Relaxed point defects in KBa7Bi3Te3 (R3)

Each is one defect in a periodic cell, named by the atoms that it adds and removes. Nearby atoms may have rearranged, and its site needn't be the most stable one. Unless it was free, the lattice is the bulk crystal's, which may come from another functional.

One Te vacancy (Ba35Bi15K5Te14), relaxed in r2SCAN+rVV10:
69
Lattice="7.4086 12.8321 0 -14.8172 0 0 14.8172 8.5547 15.2526" pbc="T T T"
Bi -2.843 9.146 0.84
Bi 1.953 10.757 0.825
Bi 0.916 5.803 0.86
Ba -4.77 1.522 1.102
Ba -11.118 3.377 1.098
Ba -6.311 7.949 1.108
K 7.409 12.845 1.299
Te -8.342 1.567 2.274
Te -4.574 4.826 2.294
Te -9.262 6.448 2.253
Ba 4.88 10.183 2.639
Ba -3.835 11.96 2.643
Ba -1.037 3.548 2.685
Ba 0.041 8.617 2.708
Bi 1.923 2.205 3.896
Bi -6.456 10.065 3.901
Bi 4.561 13.409 3.89
Ba 2.691 5.811 4.121
Ba -3.642 7.635 4.157
Ba 1.081 12.222 4.156
K -7.411 4.278 4.346
Te 2.836 9.113 5.314
Te -1.872 10.708 5.314
Ba -3.886 3.355 5.712
Ba 6.402 7.81 5.695
Ba -2.553 14.458 5.698
Ba 7.409 12.837 5.801
Bi 4.553 4.858 6.937
Bi -5.458 6.448 6.939
Bi 0.896 14.334 6.958
Ba 10.049 10.063 7.199
Ba 3.701 11.923 7.207
Ba 8.441 16.523 7.178
K -0.03 8.474 7.335
Te 6.476 10.117 8.372
Te 10.209 13.381 8.362
Te 5.516 14.984 8.394
Ba 3.556 7.677 8.729
Ba -1.027 12.058 8.744
Ba -2.591 5.855 8.817
Ba 14.81 17.108 8.853
Bi 0.9 5.793 9.975
Bi -2.852 9.122 9.993
Bi 1.927 10.723 9.993
Ba 11.096 16.202 10.233
Ba 8.473 7.94 10.257
Ba 2.624 14.34 10.26
K 7.408 12.825 10.448
Te 5.517 6.444 11.416
Te 13.871 14.391 11.422
Te 2.789 17.645 11.452
Ba 4.859 10.179 11.792
Ba 10.981 11.955 11.792
Ba 6.391 16.348 11.803
Ba 0.001 8.556 11.9
Bi 8.331 10.079 13.042
Bi 4.556 13.41 13.05
Bi 9.344 15.009 13.046
Ba 11.121 7.662 13.299
Ba 1.066 12.222 13.31
Ba 10.043 18.628 13.295
K 14.8 17.109 13.498
Te 2.817 9.104 14.476
Te 12.936 10.732 14.49
Te 6.486 18.676 14.471
Ba 18.389 16.233 14.844
Ba 13.799 20.649 14.839
Ba 12.275 14.459 14.852
Ba 7.41 12.836 14.952
